Relaxed structures from a DFT study of these cases:
- bis(cyclopentadienyl)dimethylhafnium adsorbed on methylated amorphous SiO2 (a model of SiOCH), with 2.8 Si-CH3 and 1.4 OH per nm²
- the reaction O-H* + HfCp2Me2 → O-Hf(C5H5)2Me* + CH4 (HfCp2Me2 = bis(cyclopentadienyl)dimethylhafnium) on methylated amorphous SiO2 (a model of SiOCH), with 2.8 Si-CH3 and 1.4 OH per nm²
- the reaction O-H* + HfCp2Me2 → O-Hf(C5H5)Me2* + CpH (HfCp2Me2 = bis(cyclopentadienyl)dimethylhafnium) on methylated amorphous SiO2 (a model of SiOCH), with 2.8 Si-CH3 and 1.4 OH per nm²

They can include metastable forms and reference structures, such as a clean host or a free molecule. Learned potentials proposed many of the starting structures, and made any amorphous part.

A slab (C16H36HfO56Si29), relaxed in r2SCAN+rVV10 with the first 34 atoms held:
138
Lattice="12.0481 0 0 -0.1842 12.0409 0 0 0 32.5" pbc="T T F"
H 6.495 8.504 6
H 1.397 2.37 6.221
H 5.891 4.253 6.189
H 11.44 11.547 6.236
O 0.269 11.59 6.618
O 0.771 2.226 6.933
O 8.161 3.645 7.092
H 10.634 4.226 7.212
Si 6.606 3.958 7.436
Si 6.571 8.685 7.449
Si 0.771 0.764 7.654
O 7.192 10.182 7.744
H 2.94 4.14 7.884
Si 9.444 3.98 8.027
O 5.941 2.668 8.148
O 7.549 7.546 8.092
O 5.076 8.57 8.086
O 2.237 0.405 8.21
O 6.488 5.182 8.481
O 9.145 0.083 8.704
O 11.695 0.874 8.784
O 9.067 5.368 8.81
O 3.884 10.753 8.875
O 9.703 2.679 8.951
Si 7.654 6.183 8.968
Si 7.948 10.878 9
Si 3.326 0.06 9.346
Si 10.2 1.178 9.301
Si 4.285 9.267 9.312
O 8.806 9.659 9.647
O 2.968 8.441 9.835
O 6.863 11.426 10.101
O 5.329 9.28 10.562
O 2.308 11.819 10.685
Si 3.02 4.297 9.329
O 3.019 5.892 9.465
O 4.473 1.163 9.66
Si 5.369 2.512 9.672
O 4.388 3.745 9.99
O 1.806 3.596 10.145
O 7.305 6.458 10.517
Si 2.85 7.022 10.575
O 6.53 2.617 10.822
O 10.325 1.09 10.902
Si 9.195 9.479 11.216
O 1.405 6.792 11.278
O 11.722 3.273 11.519
O 10.668 10.029 11.495
O 4.129 7.034 11.586
Si 1.293 3.315 11.658
O 9.014 7.964 11.72
Si 7.09 11.469 11.715
Si 10.464 2.345 11.914
O 9.033 3.162 11.859
Si 4.964 8.402 11.918
Si 7.581 2.404 12.043
Si 7.67 7.089 11.952
Si 1.997 0.292 12.131
O 7.947 0.841 12.062
O 8.159 10.34 12.099
O 1.953 1.926 12.207
O 0.31 11.823 12.326
O 6.403 7.96 12.515
O 1.683 4.574 12.634
Si 1.156 6.12 12.739
O 5.855 11.286 12.743
Si 11.424 10.608 12.799
O 3.978 9.25 12.874
O 7.995 5.968 13.045
O 11.694 6.131 13.338
O 0.25 9.349 13.311
O 2.725 11.612 13.259
O 10.761 1.839 13.4
O 7.093 2.736 13.555
H 9.213 3.886 13.748
O 1.926 7.17 13.73
O 10.404 11.254 13.897
Si 3.345 10.281 13.96
Si 1.129 8.469 14.349
Si 5.957 11.24 14.407
Si 10.367 0.729 14.506
H 7.072 9.1 14.549
O 9.171 4.282 14.628
Si 8.505 5.773 14.58
H 8.257 10.385 14.767
O 8.815 1.005 14.865
Si 7.413 1.849 14.928
Si 11.313 6.449 14.926
O 2.26 9.489 14.884
O 6.266 0.704 14.962
O 9.724 6.806 14.957
C 7.244 10.074 15.008
O 4.518 10.726 14.95
O 0.074 7.82 15.398
H 6.233 5.516 15.464
H 11.514 4.103 15.633
O 11.372 1.02 15.729
C 7.127 6.067 15.759
H 6.879 7.131 15.765
C 11.847 5.068 16.014
H 0.89 5.059 16.083
H 7.145 9.964 16.091
H 9.875 9.494 16.312
H 11.33 0.481 16.526
C 7.268 2.767 16.509
H 6.372 3.386 16.536
H 8.138 3.384 16.717
H 7.394 5.78 16.777
H 11.453 5.191 17.025
C 10.176 10.197 17.073
H 7.171 2.019 17.3
H 9.484 7.272 17.337
H 0.286 9.711 17.347
H 8.314 11.349 17.499
C 11.481 10.311 17.622
C 9.362 11.179 17.687
H -0.049 7.411 18.263
C 9.775 7.287 18.376
C 11.468 11.365 18.567
C 10.157 11.893 18.613
C 11.106 7.364 18.867
H 0.254 11.689 19.168
H 9.999 0.642 19.264
H 7.137 9.751 19.304
H 7.828 7.196 19.45
C 8.905 7.236 19.488
Hf 9.996 9.507 19.46
C 7.895 10.014 20.05
H 7.793 11.089 20.237
C 11.048 7.364 20.278
C 9.69 7.295 20.66
H 11.89 7.437 20.948
H 7.623 9.488 20.972
H 0.043 10.097 21.331
C 11.003 10.221 21.327
H 10.806 11.286 21.489
H 9.316 7.32 21.672
H 10.622 9.676 22.198

A slab (C16H36HfO56Si29), relaxed in r2SCAN+rVV10 with the first 34 atoms held:
138
Lattice="12.0481 0 0 -0.1842 12.0409 0 0 0 32.5" pbc="T T F"
H 6.495 8.504 6
H 1.397 2.37 6.221
H 5.891 4.253 6.189
H 11.44 11.547 6.236
O 0.269 11.59 6.618
O 0.771 2.226 6.933
O 8.161 3.645 7.092
H 10.634 4.226 7.212
Si 6.606 3.958 7.436
Si 6.571 8.685 7.449
Si 0.771 0.764 7.654
O 7.192 10.182 7.744
H 2.94 4.14 7.884
Si 9.444 3.98 8.027
O 5.941 2.668 8.148
O 7.549 7.546 8.092
O 5.076 8.57 8.086
O 2.237 0.405 8.21
O 6.488 5.182 8.481
O 9.145 0.083 8.704
O 11.695 0.874 8.784
O 9.067 5.368 8.81
O 3.884 10.753 8.875
O 9.703 2.679 8.951
Si 7.654 6.183 8.968
Si 7.948 10.878 9
Si 3.326 0.06 9.346
Si 10.2 1.178 9.301
Si 4.285 9.267 9.312
O 8.806 9.659 9.647
O 2.968 8.441 9.835
O 6.863 11.426 10.101
O 5.329 9.28 10.562
O 2.308 11.819 10.685
Si 3.011 4.297 9.332
O 3.006 5.892 9.472
O 4.473 1.164 9.663
Si 5.365 2.516 9.669
O 4.381 3.746 9.989
O 1.799 3.593 10.151
O 7.305 6.464 10.516
Si 2.847 7.024 10.583
O 6.536 2.632 10.805
O 10.324 1.087 10.904
Si 9.203 9.48 11.213
O 1.407 6.797 11.296
O 11.726 3.258 11.548
O 10.684 10.019 11.483
O 4.135 7.032 11.584
Si 1.298 3.316 11.67
O 9.016 7.968 11.72
Si 7.097 11.47 11.712
Si 10.466 2.33 11.932
O 9.041 3.157 11.873
Si 4.969 8.401 11.917
Si 7.577 2.417 12.033
Si 7.673 7.09 11.953
Si 2 0.295 12.13
O 7.933 0.851 12.055
O 8.182 10.357 12.097
O 1.965 1.928 12.217
O 0.309 11.833 12.329
O 6.408 7.968 12.517
O 1.688 4.575 12.642
O 5.865 11.27 12.738
Si 1.158 6.121 12.759
Si 11.439 10.599 12.786
O 3.977 9.254 12.863
O 7.997 5.963 13.036
O 0.293 9.359 13.29
O 2.723 11.618 13.267
O 10.757 1.81 13.42
O 11.698 6.128 13.358
O 7.06 2.757 13.532
H 9.22 3.897 13.745
O 1.934 7.167 13.748
O 10.411 11.225 13.893
Si 3.35 10.279 13.952
Si 1.138 8.473 14.356
Si 5.966 11.245 14.4
Si 10.314 0.688 14.499
O 9.146 4.273 14.633
Si 8.494 5.773 14.58
H 7.04 9.109 14.713
H 8.269 10.367 14.729
O 8.76 0.998 14.804
O 6.219 0.728 14.929
Si 7.379 1.866 14.898
Si 11.299 6.478 14.941
O 2.277 9.489 14.887
O 4.526 10.725 14.941
O 9.707 6.805 14.952
C 7.261 10.123 15.052
H 6.206 5.515 15.413
O 0.056 7.854 15.384
H 1.729 1.4 15.62
C 7.095 6.061 15.733
H 6.848 7.125 15.744
O 11.177 0.908 15.841
H 11.431 4.16 15.752
H 4.346 1.705 16.074
H 0.875 5.055 16.074
C 11.833 5.124 16.061
H 7.222 10.135 16.145
H 11.633 0.172 16.269
C 2.17 1.889 16.474
C 7.238 2.766 16.49
H 6.354 3.404 16.511
H 1.028 11.184 16.524
C 3.551 2.051 16.716
H 8.117 3.363 16.715
H 7.336 5.771 16.756
H 11.51 5.321 17.086
H 5.349 11.955 17.207
H 7.12 2.009 17.272
H 3.68 9.867 17.31
C 1.461 2.464 17.552
C 0.973 11.255 17.616
H 0.388 2.467 17.664
C 3.696 2.745 17.947
H 0.03 11.739 17.909
H 0.938 10.231 17.994
C 3.96 10.493 18.143
C 4.834 11.6 18.085
H 4.628 3.032 18.41
Hf 2.761 0.518 18.525
C 2.402 3.004 18.456
C 5.07 0.144 19.377
H 2.174 3.501 19.386
C 3.475 10.391 19.467
H 5.657 1.004 19.663
H 2.756 9.669 19.824
C 4.053 11.427 20.231
H 0.706 1.382 20.253
C 1.656 0.873 20.444
H 1.246 11.956 20.927
H 2.196 1.476 21.182
H 3.868 11.623 21.275

A slab (C16H36HfO56Si29), relaxed in r2SCAN+rVV10 with the first 34 atoms held:
138
Lattice="12.0481 0 0 -0.1842 12.0409 0 0 0 32.5" pbc="T T F"
H 6.495 8.504 6
H 1.397 2.37 6.221
H 5.891 4.253 6.189
H 11.44 11.547 6.236
O 0.269 11.59 6.618
O 0.771 2.226 6.933
O 8.161 3.645 7.092
H 10.634 4.226 7.212
Si 6.606 3.958 7.436
Si 6.571 8.685 7.449
Si 0.771 0.764 7.654
O 7.192 10.182 7.744
H 2.94 4.14 7.884
Si 9.444 3.98 8.027
O 5.941 2.668 8.148
O 7.549 7.546 8.092
O 5.076 8.57 8.086
O 2.237 0.405 8.21
O 6.488 5.182 8.481
O 9.145 0.083 8.704
O 11.695 0.874 8.784
O 9.067 5.368 8.81
O 3.884 10.753 8.875
O 9.703 2.679 8.951
Si 7.654 6.183 8.968
Si 7.948 10.878 9
Si 3.326 0.06 9.346
Si 10.2 1.178 9.301
Si 4.285 9.267 9.312
O 8.806 9.659 9.647
O 2.968 8.441 9.835
O 6.863 11.426 10.101
O 5.329 9.28 10.562
O 2.308 11.819 10.685
Si 3.018 4.296 9.329
O 3.018 5.892 9.463
O 4.474 1.163 9.662
Si 5.368 2.513 9.672
O 4.385 3.744 9.99
O 1.803 3.595 10.145
O 7.307 6.46 10.518
Si 2.851 7.021 10.574
O 6.533 2.624 10.818
O 10.327 1.09 10.903
Si 9.196 9.481 11.215
O 1.405 6.786 11.277
O 11.727 3.265 11.534
O 10.672 10.03 11.488
O 4.132 7.032 11.582
Si 1.298 3.312 11.66
O 9.016 7.967 11.72
Si 7.09 11.47 11.715
Si 10.465 2.34 11.923
O 9.038 3.161 11.861
Si 4.966 8.4 11.917
Si 7.582 2.41 12.041
Si 7.672 7.09 11.953
Si 2.001 0.293 12.131
O 7.941 0.846 12.059
O 8.165 10.347 12.098
O 1.964 1.926 12.209
O 0.311 11.829 12.329
O 6.405 7.963 12.515
O 1.695 4.57 12.634
Si 1.164 6.114 12.739
O 5.857 11.282 12.742
Si 11.429 10.608 12.791
O 3.977 9.248 12.871
O 7.998 5.97 13.045
O 11.706 6.119 13.347
O 0.268 9.351 13.291
O 2.728 11.611 13.26
O 10.756 1.83 13.411
O 7.09 2.748 13.549
O 1.94 7.167 13.723
H 9.215 3.899 13.754
O 10.409 11.241 13.898
Si 3.352 10.281 13.957
Si 1.141 8.467 14.33
Si 5.96 11.249 14.408
Si 10.346 0.713 14.505
O 9.18 4.297 14.633
Si 8.506 5.786 14.584
H 7.066 9.11 14.614
O 8.79 0.993 14.839
H 8.266 10.393 14.751
O 6.24 0.721 14.947
Si 7.4 1.854 14.92
Si 11.309 6.461 14.926
O 9.726 6.824 14.944
O 2.263 9.49 14.882
C 7.254 10.103 15.024
O 4.523 10.722 14.95
O 0.083 7.83 15.38
H 6.245 5.497 15.478
H 11.492 4.132 15.708
H 6.853 7.135 15.735
O 11.301 0.982 15.773
C 7.125 6.077 15.757
H 0.873 5.092 16.138
C 11.831 5.107 16.054
H 7.181 10.044 16.112
H 10.038 9.303 16.308
H 11.408 0.293 16.44
C 7.271 2.768 16.504
H 6.367 3.375 16.547
H 8.135 3.395 16.701
H 7.403 5.835 16.784
H 0.519 10.019 16.863
H 11.425 5.271 17.055
C 10.347 9.998 17.075
H 7.198 2.015 17.293
C 11.681 10.364 17.371
H 9.695 7.016 17.733
H 1.171 7.585 17.793
C 9.502 10.669 17.989
H 8.429 10.569 18.05
H 8.443 8.003 18.465
C 11.653 11.264 18.474
C 9.411 7.529 18.659
C 0.926 7.728 18.835
C 10.303 11.453 18.846
H 0.463 11.731 18.934
H 11.693 5.965 19.294
Hf 10.924 9.041 19.335
H 1.979 9.623 19.346
H 9.26 6.759 19.423
C 0.12 6.874 19.625
H 10.133 0.028 19.657
C 1.346 8.805 19.654
C 0.025 7.433 20.916
C 0.782 8.627 20.936
H 8.867 10.051 20.975
C 9.865 9.664 21.207
H 11.501 7.034 21.739
H 0.892 9.292 21.779
H 10.383 10.446 21.775
H 9.741 8.815 21.887

A slab (C16H36HfO56Si29), relaxed in r2SCAN+rVV10 with the first 34 atoms held:
138
Lattice="12.0481 0 0 -0.1842 12.0409 0 0 0 32.5" pbc="T T F"
H 6.495 8.504 6
H 1.397 2.37 6.221
H 5.891 4.253 6.189
H 11.44 11.547 6.236
O 0.269 11.59 6.618
O 0.771 2.226 6.933
O 8.161 3.645 7.092
H 10.634 4.226 7.212
Si 6.606 3.958 7.436
Si 6.571 8.685 7.449
Si 0.771 0.764 7.654
O 7.192 10.182 7.744
H 2.94 4.14 7.884
Si 9.444 3.98 8.027
O 5.941 2.668 8.148
O 7.549 7.546 8.092
O 5.076 8.57 8.086
O 2.237 0.405 8.21
O 6.488 5.182 8.481
O 9.145 0.083 8.704
O 11.695 0.874 8.784
O 9.067 5.368 8.81
O 3.884 10.753 8.875
O 9.703 2.679 8.951
Si 7.654 6.183 8.968
Si 7.948 10.878 9
Si 3.326 0.06 9.346
Si 10.2 1.178 9.301
Si 4.285 9.267 9.312
O 8.806 9.659 9.647
O 2.968 8.441 9.835
O 6.863 11.426 10.101
O 5.329 9.28 10.562
O 2.308 11.819 10.685
Si 3.021 4.3 9.331
O 3.017 5.894 9.47
O 4.472 1.164 9.661
Si 5.37 2.512 9.672
O 4.389 3.746 9.99
O 1.808 3.6 10.151
O 7.307 6.46 10.517
Si 2.85 7.024 10.582
O 6.534 2.615 10.819
O 10.328 1.089 10.902
Si 9.202 9.476 11.21
O 1.407 6.791 11.289
O 11.726 3.272 11.53
O 10.682 10.026 11.467
O 4.134 7.035 11.586
Si 1.298 3.321 11.664
O 9.021 7.962 11.718
Si 7.094 11.462 11.716
Si 10.468 2.344 11.915
O 9.038 3.157 11.863
Si 4.97 8.403 11.92
Si 7.582 2.404 12.044
Si 7.675 7.087 11.953
Si 2.004 0.297 12.131
O 7.944 0.838 12.072
O 8.176 10.344 12.094
O 1.957 1.932 12.214
O 0.313 11.836 12.337
O 6.41 7.963 12.514
O 1.681 4.578 12.646
O 5.866 11.263 12.746
Si 1.156 6.126 12.754
Si 11.431 10.604 12.774
O 3.979 9.254 12.869
O 7.998 5.958 13.038
O 0.275 9.358 13.276
O 2.738 11.624 13.258
O 10.77 1.826 13.403
O 11.696 6.135 13.357
O 7.095 2.747 13.553
O 1.93 7.178 13.74
H 9.213 3.889 13.768
O 10.38 11.237 13.857
Si 3.358 10.289 13.955
Si 1.137 8.488 14.339
Si 5.977 11.227 14.414
Si 10.339 0.694 14.477
O 9.174 4.29 14.646
Si 8.496 5.782 14.582
H 7.068 9.086 14.658
H 8.281 10.357 14.743
O 6.27 0.703 14.938
O 8.823 1.04 14.885
Si 7.398 1.86 14.929
Si 11.292 6.501 14.933
O 9.703 6.827 14.944
O 2.261 9.511 14.875
C 7.27 10.088 15.038
O 4.529 10.725 14.951
O 0.056 7.873 15.375
H 6.239 5.449 15.467
H 0.063 1.473 15.606
O 11.359 0.877 15.742
H 11.449 4.192 15.743
C 7.1 6.061 15.738
H 6.797 7.109 15.69
H 2.047 1.011 16.107
H 0.865 5.123 16.125
C 11.822 5.161 16.073
H 7.23 10.062 16.129
H 1.213 2.536 16.439
C 7.192 2.774 16.503
H 6.221 3.272 16.531
H 7.971 3.501 16.703
H 10.384 10.38 16.663
H 7.37 5.846 16.772
C 1.565 1.599 16.902
H 9.252 11.698 16.969
H 11.449 5.347 17.082
H 2.535 11.091 17.125
H 0.442 9.412 17.224
H 7.196 2.029 17.302
H 10.168 2.857 17.344
C 10.064 11.114 17.414
H 2.377 1.916 17.564
C 0.775 10.07 18.01
C 1.866 10.953 17.959
Hf 12.024 0.367 18.123
H 9.614 10.541 18.233
C 10.553 2.446 18.266
H 0.452 3.498 18.506
H 8.985 0.98 18.851
C 11.787 2.778 18.871
C 9.933 1.451 19.051
C 1.929 11.646 19.196
C 0.163 10.201 19.285
H 2.836 0.36 19.463
H 11.343 9.66 19.627
C 11.94 1.975 20.018
C 0.896 11.15 20.022
C 10.791 1.147 20.129
H 0.733 1.993 20.693
H 10.595 0.424 20.905
H 0.688 11.466 21.032

A slab (C16H36HfO56Si29), relaxed in r2SCAN+rVV10 with the first 34 atoms held:
138
Lattice="12.0481 0 0 -0.1842 12.0409 0 0 0 32.5" pbc="T T F"
H 6.495 8.504 6
H 1.397 2.37 6.221
H 5.891 4.253 6.189
H 11.44 11.547 6.236
O 0.269 11.59 6.618
O 0.771 2.226 6.933
O 8.161 3.645 7.092
H 10.634 4.226 7.212
Si 6.606 3.958 7.436
Si 6.571 8.685 7.449
Si 0.771 0.764 7.654
O 7.192 10.182 7.744
H 2.94 4.14 7.884
Si 9.444 3.98 8.027
O 5.941 2.668 8.148
O 7.549 7.546 8.092
O 5.076 8.57 8.086
O 2.237 0.405 8.21
O 6.488 5.182 8.481
O 9.145 0.083 8.704
O 11.695 0.874 8.784
O 9.067 5.368 8.81
O 3.884 10.753 8.875
O 9.703 2.679 8.951
Si 7.654 6.183 8.968
Si 7.948 10.878 9
Si 3.326 0.06 9.346
Si 10.2 1.178 9.301
Si 4.285 9.267 9.312
O 8.806 9.659 9.647
O 2.968 8.441 9.835
O 6.863 11.426 10.101
O 5.329 9.28 10.562
O 2.308 11.819 10.685
Si 3.01 4.297 9.331
O 3.003 5.892 9.468
O 4.473 1.164 9.663
Si 5.364 2.517 9.668
O 4.38 3.747 9.989
O 1.799 3.594 10.152
O 7.308 6.464 10.517
Si 2.847 7.023 10.58
O 6.538 2.638 10.801
O 10.322 1.086 10.904
Si 9.203 9.485 11.215
O 1.407 6.795 11.295
O 11.729 3.253 11.549
O 10.679 10.033 11.492
O 4.136 7.029 11.579
Si 1.3 3.313 11.67
O 9.018 7.972 11.72
Si 7.092 11.469 11.712
Si 10.468 2.326 11.935
O 9.042 3.153 11.878
Si 4.97 8.397 11.915
Si 7.574 2.419 12.032
Si 7.676 7.092 11.953
Si 2.006 0.295 12.132
O 7.922 0.852 12.055
O 8.179 10.358 12.099
O 1.973 1.928 12.217
O 0.316 11.835 12.335
O 6.409 7.965 12.517
O 1.691 4.574 12.643
O 5.859 11.261 12.737
Si 1.159 6.12 12.757
Si 11.435 10.611 12.796
O 3.973 9.241 12.866
O 8.004 5.966 13.037
O 0.281 9.361 13.295
O 2.735 11.611 13.261
O 10.763 1.807 13.422
O 11.702 6.122 13.365
O 7.049 2.767 13.527
H 9.221 3.891 13.736
O 1.934 7.171 13.744
O 10.423 11.247 13.909
Si 3.351 10.272 13.95
Si 1.133 8.473 14.352
Si 5.963 11.244 14.399
Si 10.296 0.705 14.516
O 9.159 4.269 14.623
Si 8.5 5.766 14.579
H 7.056 9.119 14.706
H 8.273 10.388 14.742
O 8.734 0.997 14.788
O 6.192 0.734 14.911
Si 7.357 1.869 14.892
Si 11.303 6.47 14.947
O 2.267 9.494 14.89
O 4.527 10.711 14.945
O 9.713 6.797 14.962
C 7.265 10.132 15.055
H 6.231 5.45 15.436
O 0.063 7.847 15.389
C 7.096 6.045 15.73
H 6.807 7.097 15.697
H 11.421 4.157 15.79
H 3.759 0.94 15.856
O 11.027 0.926 15.928
H 11.967 0.778 16.081
H 0.882 5.042 16.064
C 11.841 5.121 16.074
H 7.217 10.136 16.147
C 7.221 2.762 16.488
C 2.968 1.149 16.56
H 6.286 3.318 16.56
H 8.055 3.432 16.672
H 7.35 5.807 16.764
H 1.78 11.207 16.796
H 3.248 3.31 17.003
C 2.02 0.213 17.058
H 11.539 5.339 17.101
H 5.862 0.055 17.176
C 2.693 2.397 17.16
H 7.211 2.003 17.275
H 3.881 10.142 17.506
C 1.173 0.894 17.969
C 1.592 2.24 18.03
C 5.307 11.736 18.122
C 4.345 10.708 18.299
H 0.361 0.457 18.529
H 1.167 3.005 18.661
Hf 3.469 0.822 18.993
H 5.152 3.151 18.997
C 5.859 0.173 19.402
H 6.566 0.961 19.608
C 4.384 2.754 19.67
C 4.108 10.572 19.683
H 3.618 3.53 19.774
H 3.409 9.893 20.146
C 4.927 11.503 20.363
H 4.86 2.625 20.648
C 2.156 0.51 20.782
H 1.396 11.619 20.763
H 1.434 1.327 20.885
H 4.954 11.659 21.43
H 2.763 0.485 21.693

A slab (C15H32HfO56Si29), relaxed in r2SCAN+rVV10 with the first 34 atoms held:
133
Lattice="12.0481 0 0 -0.1842 12.0409 0 0 0 32.5" pbc="T T F"
H 6.495 8.504 6
H 1.397 2.37 6.221
H 5.891 4.253 6.189
H 11.44 11.547 6.236
O 0.269 11.59 6.618
O 0.771 2.226 6.933
O 8.161 3.645 7.092
H 10.634 4.226 7.212
Si 6.606 3.958 7.436
Si 6.571 8.685 7.449
Si 0.771 0.764 7.654
O 7.192 10.182 7.744
H 2.94 4.14 7.884
Si 9.444 3.98 8.027
O 5.941 2.668 8.148
O 7.549 7.546 8.092
O 5.076 8.57 8.086
O 2.237 0.405 8.21
O 6.488 5.182 8.481
O 9.145 0.083 8.704
O 11.695 0.874 8.784
O 9.067 5.368 8.81
O 3.884 10.753 8.875
O 9.703 2.679 8.951
Si 7.654 6.183 8.968
Si 7.948 10.878 9
Si 3.326 0.06 9.346
Si 10.2 1.178 9.301
Si 4.285 9.267 9.312
O 8.806 9.659 9.647
O 2.968 8.441 9.835
O 6.863 11.426 10.101
O 5.329 9.28 10.562
O 2.308 11.819 10.685
Si 3.016 4.298 9.331
O 3.008 5.894 9.468
O 4.472 1.165 9.662
Si 5.368 2.515 9.672
O 4.385 3.747 9.989
O 1.804 3.601 10.155
O 7.307 6.464 10.517
Si 2.848 7.024 10.581
O 6.533 2.628 10.816
O 10.324 1.086 10.902
Si 9.204 9.481 11.211
O 1.408 6.791 11.295
O 11.727 3.259 11.538
O 10.686 10.023 11.466
O 4.136 7.031 11.582
Si 1.297 3.316 11.669
O 9.021 7.968 11.72
Si 7.096 11.468 11.715
Si 10.465 2.332 11.927
O 9.04 3.158 11.862
Si 4.971 8.398 11.916
Si 7.581 2.414 12.04
Si 7.676 7.091 11.952
Si 2.004 0.298 12.13
O 7.933 0.848 12.062
O 8.179 10.351 12.095
O 1.97 1.932 12.219
O 0.313 11.84 12.326
O 6.41 7.965 12.517
O 1.68 4.574 12.652
O 5.866 11.264 12.745
Si 1.157 6.123 12.759
Si 11.431 10.612 12.772
O 3.976 9.245 12.866
O 8.001 5.964 13.038
O 0.283 9.366 13.275
O 2.734 11.617 13.261
O 10.756 1.82 13.413
O 11.699 6.132 13.37
O 7.088 2.759 13.547
O 1.931 7.176 13.746
H 9.232 3.892 13.764
O 10.389 11.235 13.859
Si 3.359 10.279 13.95
Si 1.136 8.489 14.337
Si 5.968 11.249 14.411
Si 10.339 0.696 14.508
O 9.187 4.299 14.64
Si 8.502 5.783 14.579
H 7.072 9.114 14.68
H 8.277 10.394 14.737
O 8.783 0.996 14.838
O 6.23 0.727 14.933
Si 7.393 1.858 14.915
Si 11.292 6.503 14.942
O 2.264 9.508 14.883
O 4.53 10.717 14.947
O 9.703 6.835 14.951
C 7.271 10.122 15.048
H 6.232 5.475 15.439
O 0.057 7.88 15.378
C 7.105 6.057 15.737
H 6.827 7.113 15.722
H 2.475 0.246 15.777
O 11.252 0.837 15.796
H 11.432 4.202 15.806
H 1.447 2.707 15.9
H 0.865 5.134 16.133
C 11.821 5.176 16.099
H 7.227 10.101 16.14
H 10.538 9.977 16.259
C 7.254 2.766 16.501
H 6.352 3.376 16.536
C 2.236 0.783 16.681
C 1.712 2.095 16.748
H 8.121 3.384 16.714
H 7.366 5.797 16.763
H 11.471 5.397 17.111
H 7.165 2.011 17.287
C 10.734 10.301 17.27
Hf 11.967 0.547 17.61
H 0.772 9.607 17.593
H 8.864 11.362 17.833
C 2.397 0.308 18.002
H 10.779 3.053 18.042
C -0.098 10.124 17.968
C 1.532 2.425 18.107
C 9.853 11.021 18.101
H 2.599 11.381 18.279
H 1.129 3.349 18.489
H 9.627 1.821 18.564
C 10.682 2.112 18.593
C 1.949 1.316 18.885
C 11.801 10.705 19.256
C 10.51 11.264 19.334
H 10.93 2.324 19.638
H 1.924 1.256 19.963
H 0.502 10.725 20.033
H 10.097 11.798 20.175

A slab (C15H32HfO56Si29), relaxed in r2SCAN+rVV10 with the first 34 atoms held:
133
Lattice="12.0481 0 0 -0.1842 12.0409 0 0 0 32.5" pbc="T T F"
H 6.495 8.504 6
H 1.397 2.37 6.221
H 5.891 4.253 6.189
H 11.44 11.547 6.236
O 0.269 11.59 6.618
O 0.771 2.226 6.933
O 8.161 3.645 7.092
H 10.634 4.226 7.212
Si 6.606 3.958 7.436
Si 6.571 8.685 7.449
Si 0.771 0.764 7.654
O 7.192 10.182 7.744
H 2.94 4.14 7.884
Si 9.444 3.98 8.027
O 5.941 2.668 8.148
O 7.549 7.546 8.092
O 5.076 8.57 8.086
O 2.237 0.405 8.21
O 6.488 5.182 8.481
O 9.145 0.083 8.704
O 11.695 0.874 8.784
O 9.067 5.368 8.81
O 3.884 10.753 8.875
O 9.703 2.679 8.951
Si 7.654 6.183 8.968
Si 7.948 10.878 9
Si 3.326 0.06 9.346
Si 10.2 1.178 9.301
Si 4.285 9.267 9.312
O 8.806 9.659 9.647
O 2.968 8.441 9.835
O 6.863 11.426 10.101
O 5.329 9.28 10.562
O 2.308 11.819 10.685
Si 3.017 4.297 9.331
O 3.012 5.893 9.469
O 4.473 1.164 9.663
Si 5.369 2.514 9.672
O 4.385 3.745 9.99
O 1.804 3.6 10.155
O 7.306 6.462 10.517
Si 2.848 7.023 10.58
O 6.534 2.625 10.818
O 10.325 1.086 10.903
Si 9.202 9.479 11.211
O 1.406 6.793 11.289
O 11.726 3.258 11.539
O 10.684 10.022 11.466
O 4.133 7.032 11.585
Si 1.295 3.317 11.668
O 9.018 7.966 11.72
Si 7.094 11.466 11.715
Si 10.466 2.329 11.932
O 9.041 3.155 11.869
Si 4.968 8.401 11.917
Si 7.582 2.41 12.043
Si 7.674 7.09 11.953
Si 2.001 0.298 12.127
O 7.936 0.844 12.063
O 8.175 10.347 12.095
O 1.968 1.932 12.218
O 0.311 11.838 12.323
O 6.407 7.964 12.516
O 1.679 4.577 12.647
O 5.863 11.268 12.744
Si 1.154 6.125 12.752
Si 11.428 10.611 12.771
O 3.973 9.25 12.865
O 7.999 5.966 13.041
O 0.28 9.366 13.277
O 2.729 11.62 13.261
O 10.763 1.817 13.418
O 11.694 6.139 13.357
O 7.088 2.751 13.55
O 1.929 7.175 13.741
H 9.223 3.891 13.758
O 10.388 11.235 13.858
Si 3.355 10.284 13.951
Si 1.133 8.487 14.335
Si 5.965 11.244 14.411
Si 10.349 0.695 14.516
O 9.185 4.295 14.635
Si 8.502 5.779 14.581
H 7.067 9.106 14.64
H 8.27 10.384 14.738
O 8.792 1 14.845
O 6.242 0.719 14.941
Si 7.4 1.854 14.919
Si 11.295 6.496 14.934
O 2.263 9.504 14.881
O 4.526 10.72 14.948
O 9.707 6.827 14.955
C 7.262 10.104 15.034
H 6.233 5.474 15.448
O 0.057 7.872 15.378
H 2.137 0.789 15.47
C 7.107 6.057 15.742
H 6.829 7.112 15.723
O 11.265 0.823 15.805
H 11.466 4.181 15.765
H 0.892 5.128 16.074
C 11.847 5.156 16.067
H 7.208 10.057 16.124
H 10.394 9.888 16.161
C 2.087 0.832 16.548
C 7.257 2.764 16.505
H 6.35 3.368 16.543
H 8.119 3.392 16.713
H 7.37 5.801 16.769
H 1.508 2.943 16.925
H 11.517 5.356 17.089
H 2.358 10.781 17.142
C 10.481 10.226 17.183
C 1.761 1.968 17.313
H 7.177 2.01 17.292
C 2.088 11.785 17.43
H 8.687 11.517 17.45
Hf 11.899 0.35 17.619
H 0.343 9.295 17.825
C 9.578 11.071 17.867
C 11.548 9.926 18.058
H 11.233 3.009 18.229
H 9.789 2.013 18.449
C 10.865 2.065 18.644
C 1.77 1.595 18.68
C 2.093 0.225 18.754
C 10.075 11.276 19.175
C 11.292 10.572 19.296
H 1.553 2.244 19.514
H 10.993 2.119 19.73
H 2.006 11.683 19.656
H 9.612 11.879 19.94
H -0.137 10.524 20.178
